Relaxed surfaces of NaHF2 (R-3m)

Miller indices refer to the conventional cell with roughly a = 3.4 Å, c = 13.7 Å. A slab's termination, or an adsorbate's site, needn't be the most stable one. Unless it was free, the lattice is the bulk crystal's, which may come from another functional.

A (01-12) slab (12 F, 6 H and 6 Na atoms), relaxed in r2SCAN:
24
Lattice="3.4275 0 0 0 4.9807 0 0 0 29.3417" pbc="T T F"
F 0 0.264 7.515
H 0 1.287 7.856
Na 1.714 3.865 7.949
F 0 2.419 8.259
F 1.714 4.051 10.196
H 1.714 0.124 10.627
Na 0 2.605 10.574
F 1.714 1.173 11.043
F 0 2.892 12.856
Na 1.714 1.452 13.319
H 0 3.932 13.301
F 0 4.978 13.753
F 1.714 1.709 15.589
Na 0 0.254 16.023
H 1.714 2.755 16.041
F 1.714 3.795 16.486
F 0 0.533 18.299
H 0 1.583 18.715
Na 1.714 4.082 18.768
F 0 2.636 19.146
F 1.714 4.268 21.083
Na 0 2.822 21.393
H 1.714 0.419 21.486
F 1.714 1.443 21.827

A (11-20) slab (14 F, 7 H and 7 Na atoms), relaxed in r2SCAN:
28
Lattice="4.9807 0 0 -2.3586 5.4479 0 0 0 25.1024" pbc="T T F"
H 1.311 2.724 7.44
Na 0 0 7.55
F 0.341 2.137 7.457
F 2.281 3.31 7.457
Na -1.179 2.724 9.058
H 2.49 0 9.173
F 3.52 0.469 9.159
F -0.898 4.979 9.159
F 0.269 2.272 10.824
H 1.311 2.724 10.82
F 2.354 3.176 10.824
Na 0 0 10.86
H 2.49 0 12.551
F 3.53 0.453 12.551
Na -1.179 2.724 12.551
F -0.908 4.995 12.551
Na 0 0 14.242
F 0.269 2.272 14.279
H 1.311 2.724 14.282
F 2.354 3.176 14.279
H 2.49 0 15.929
F 3.52 0.469 15.944
F -0.898 4.979 15.944
Na -1.179 2.724 16.044
Na 0 0 17.552
F 0.341 2.137 17.646
F 2.281 3.31 17.646
H 1.311 2.724 17.662
